Relaxed structures: Fm-3m PrH2(110) on Fm-3m TiC(100)

4 cells of PrH2(110) on 9 of TiC(100), with [1-11] along [011]; the film is strained by +1.4% and −4.4% in the plane and +0.4% along its normal. The learned potential PET-MAD placed the film on the substrate, for up to three pairs of terminations. DFT then relaxed up to 6 Å on each side of the interface, with the rest of the substrate held and the rest of the film rigid, and the same atoms of each slab alone.

The interface (54 C, 48 H, 24 Pr and 54 Ti atoms), relaxed in r2SCAN+rVV10:
180
Lattice="-9.1767 0 0 -3.0589 -9.1767 0 0 0 38.4" pbc="T T F"
C -9.178 -6.118 7.261
C -6.119 -6.118 7.261
C -3.06 -6.118 7.261
C -9.178 -3.059 7.261
C -6.119 -3.059 7.261
C -3.06 -3.059 7.261
C -6.119 0 7.261
C -3.06 0 7.261
C -0.001 0 7.261
Ti -10.708 -7.647 7.362
Ti -7.649 -7.647 7.362
Ti -4.59 -7.647 7.362
Ti -7.649 -4.588 7.362
Ti -4.59 -4.588 7.362
Ti -1.531 -4.588 7.362
Ti -7.649 -1.529 7.362
Ti -4.59 -1.529 7.362
Ti -1.531 -1.529 7.362
C -10.708 -7.648 9.434
C -7.649 -7.648 9.434
C -4.59 -7.648 9.434
C -7.649 -4.589 9.434
C -4.59 -4.589 9.434
C -1.531 -4.589 9.434
C -7.649 -1.53 9.434
C -4.59 -1.53 9.434
C -1.531 -1.53 9.434
Ti -9.178 -9.175 9.451
Ti -6.119 -9.175 9.451
Ti -3.06 -9.175 9.451
Ti -9.178 -6.116 9.451
Ti -6.119 -6.116 9.451
Ti -3.06 -6.116 9.451
Ti -9.178 -3.057 9.451
Ti -6.119 -3.057 9.451
Ti -3.06 -3.057 9.451
Ti -10.707 -7.645 11.595
Ti -7.648 -7.645 11.595
Ti -4.589 -7.645 11.595
C -9.177 -6.119 11.587
C -6.118 -6.119 11.587
C -3.059 -6.119 11.587
Ti -7.648 -4.586 11.595
Ti -4.589 -4.586 11.595
Ti -1.53 -4.586 11.595
C -9.177 -3.06 11.587
C -6.118 -3.06 11.587
C -3.059 -3.06 11.587
Ti -7.648 -1.527 11.595
Ti -4.589 -1.527 11.595
Ti -1.53 -1.527 11.595
C -6.118 -0.001 11.587
C -3.059 -0.001 11.587
C 0 -0.001 11.587
Ti -9.178 -9.173 13.749
Ti -9.176 -6.118 13.748
Ti -3.059 -6.117 13.746
Ti -9.178 -3.057 13.749
Ti -6.118 -3.058 13.745
Ti -9.176 -0.003 13.749
Ti -3.059 0.001 13.744
C -10.704 -7.646 13.772
C -7.649 -7.646 13.767
C -4.589 -7.647 13.773
Ti -6.119 -6.115 13.75
C -7.646 -4.586 13.773
C -4.588 -4.588 13.763
C -1.531 -4.588 13.773
Ti -3.058 -3.061 13.75
C -7.65 -1.529 13.771
C -4.588 -1.528 13.774
C -1.528 -1.529 13.768
C -12.232 -9.172 15.946
Ti -10.709 -7.645 15.895
Ti -7.643 -7.644 15.897
Ti -4.587 -7.648 15.878
C -9.172 -6.108 15.941
C -6.118 -6.118 15.943
C -3.06 -6.127 15.935
Ti -10.702 -4.592 15.891
Ti -7.651 -4.583 15.89
Ti -4.588 -4.588 15.895
C -9.182 -3.068 15.944
C -3.058 -3.058 15.943
C -6.116 -3.049 15.933
Ti -7.644 -1.53 15.896
Ti -4.589 -1.527 15.878
Ti -1.533 -1.533 15.897
C -6.121 -0.004 15.947
C -3.058 0 15.934
Ti -9.189 -9.156 18.003
Ti -6.117 -9.175 17.972
Ti -9.147 -6.127 17.989
Ti -6.118 -6.103 18.008
Ti -3.078 -6.116 17.978
Ti -6.098 -3.058 17.973
Ti -3.058 -3.074 18.007
Ti -9.204 -3.048 17.998
Ti -9.162 -0.02 17.998
C -7.649 -7.652 18.097
C -4.589 -4.587 18.065
C -1.528 -1.523 18.103
C -4.597 -7.652 18.24
C -10.689 -7.626 18.166
C -7.625 -4.565 18.213
C -1.551 -4.611 18.211
C -7.663 -1.549 18.16
C -4.579 -1.524 18.242
Pr -10.687 -5.685 20.844
Pr -7.593 -3.529 20.848
Pr -4.561 -7.997 20.871
Pr -4.544 -1.213 20.874
H -3.813 -5.803 21.023
H -8.368 -5.748 21.012
H -9.91 -3.456 20.999
H -5.29 -3.401 21.045
H -6.836 -8.18 21.166
H -11.445 -7.936 21.16
H -6.833 -1.27 21.155
H -2.27 -1.024 21.183
H -6.902 -4.619 22.845
H -2.193 -4.592 22.842
H -9.968 -6.898 22.861
Pr -7.628 -6.893 22.903
H -5.264 -6.884 22.868
Pr -4.547 -4.606 22.902
H -8.305 -2.312 22.861
H -3.831 -2.329 22.872
Pr -1.469 -2.316 22.903
Pr -7.608 -0.015 22.916
H -5.26 -0.013 22.883
H -0.778 -0.022 22.883
H -6.895 -8.059 24.881
H -11.381 -8.026 24.9
Pr -4.548 -8.046 24.874
Pr -10.667 -5.753 24.853
H -3.834 -5.763 24.886
H -8.321 -5.736 24.898
H -9.949 -3.474 24.899
Pr -7.604 -3.456 24.853
H -5.259 -3.449 24.885
H -6.89 -1.184 24.899
Pr -4.547 -1.165 24.875
H -2.199 -1.152 24.881
H -3.857 -9.174 26.834
H -9.975 -6.88 26.834
Pr -7.605 -6.899 26.819
H -5.24 -6.92 26.834
H -6.916 -4.586 26.834
Pr -4.546 -4.605 26.819
H -2.181 -4.625 26.834
H -8.299 -2.331 26.834
H -3.857 -2.291 26.834
Pr -1.488 -2.311 26.819
Pr -7.605 -0.017 26.819
H -5.24 -0.037 26.834
H -6.907 -8.042 28.848
H -3.849 -5.748 28.848
H -9.966 -3.454 28.848
H -6.907 -1.16 28.848
H -11.37 -8.05 28.851
Pr -4.548 -8.047 28.877
Pr -10.666 -5.753 28.877
H -8.311 -5.756 28.851
Pr -7.607 -3.459 28.877
H -5.252 -3.462 28.851
Pr -4.548 -1.165 28.877
H -2.193 -1.167 28.851
Pr -7.606 -6.895 30.693
Pr -4.548 -4.601 30.693
Pr -1.489 -2.307 30.693
Pr -7.606 -0.013 30.693
H -8.326 -9.137 30.936
H -9.948 -6.955 30.937
H -5.267 -6.843 30.936
H -6.889 -4.661 30.937
H -2.208 -4.549 30.936
H -3.83 -2.367 30.937
H -8.326 -2.255 30.936
H -0.771 -0.073 30.937

The strained slab of Fm-3m PrH2(110) alone (48 H and 24 Pr atoms), relaxed in r2SCAN+rVV10:
72
Lattice="-9.1767 0 0 -3.0589 -9.1767 0 0 0 24" pbc="T T F"
H -6.879 -8.104 7.051
H -11.378 -7.996 7.052
H -3.82 -5.81 7.051
H -8.319 -5.702 7.051
H -9.938 -3.516 7.051
H -5.26 -3.408 7.052
H -6.879 -1.222 7.051
H -2.201 -1.113 7.051
Pr -4.54 -8.05 7.272
Pr -10.658 -5.756 7.272
Pr -7.599 -3.462 7.272
Pr -4.54 -1.168 7.272
Pr -7.599 -6.903 9.043
Pr -4.54 -4.609 9.043
Pr -1.481 -2.315 9.043
Pr -7.599 -0.021 9.043
H -9.94 -6.913 9.061
H -5.257 -6.893 9.062
H -6.881 -4.619 9.061
H -2.198 -4.599 9.061
H -8.316 -2.305 9.061
H -3.822 -2.325 9.061
H -5.257 -0.011 9.061
H -0.764 -0.031 9.061
H -11.357 -8.053 11.057
Pr -4.539 -8.051 11.057
H -6.899 -8.047 11.057
Pr -10.657 -5.756 11.057
H -8.298 -5.759 11.057
H -3.84 -5.753 11.057
H -9.958 -3.459 11.057
Pr -7.598 -3.462 11.057
H -5.239 -3.465 11.057
H -6.899 -1.165 11.057
Pr -4.539 -1.168 11.057
H -2.18 -1.171 11.057
H -9.967 -6.884 13.021
Pr -7.597 -6.904 13.006
H -5.232 -6.924 13.021
H -6.908 -4.59 13.021
Pr -4.538 -4.61 13.006
H -2.173 -4.63 13.021
H -8.291 -2.336 13.021
H -3.849 -2.296 13.021
Pr -1.48 -2.315 13.006
Pr -7.597 -0.021 13.006
H -5.232 -0.042 13.021
H -0.791 -0.002 13.021
H -11.362 -8.055 15.038
H -6.899 -8.047 15.036
H -8.303 -5.76 15.038
H -3.841 -5.753 15.036
H -9.958 -3.459 15.036
H -5.244 -3.466 15.038
H -6.9 -1.165 15.036
H -2.185 -1.172 15.038
Pr -4.54 -8.052 15.064
Pr -10.658 -5.758 15.064
Pr -7.599 -3.463 15.064
Pr -4.54 -1.169 15.064
Pr -7.598 -6.9 16.88
Pr -4.54 -4.606 16.88
Pr -1.481 -2.312 16.88
Pr -7.598 -0.017 16.88
H -8.318 -9.142 17.124
H -9.94 -6.96 17.124
H -5.259 -6.848 17.124
H -6.881 -4.666 17.124
H -2.2 -4.553 17.124
H -3.822 -2.372 17.124
H -8.318 -2.259 17.124
H -0.763 -0.077 17.124
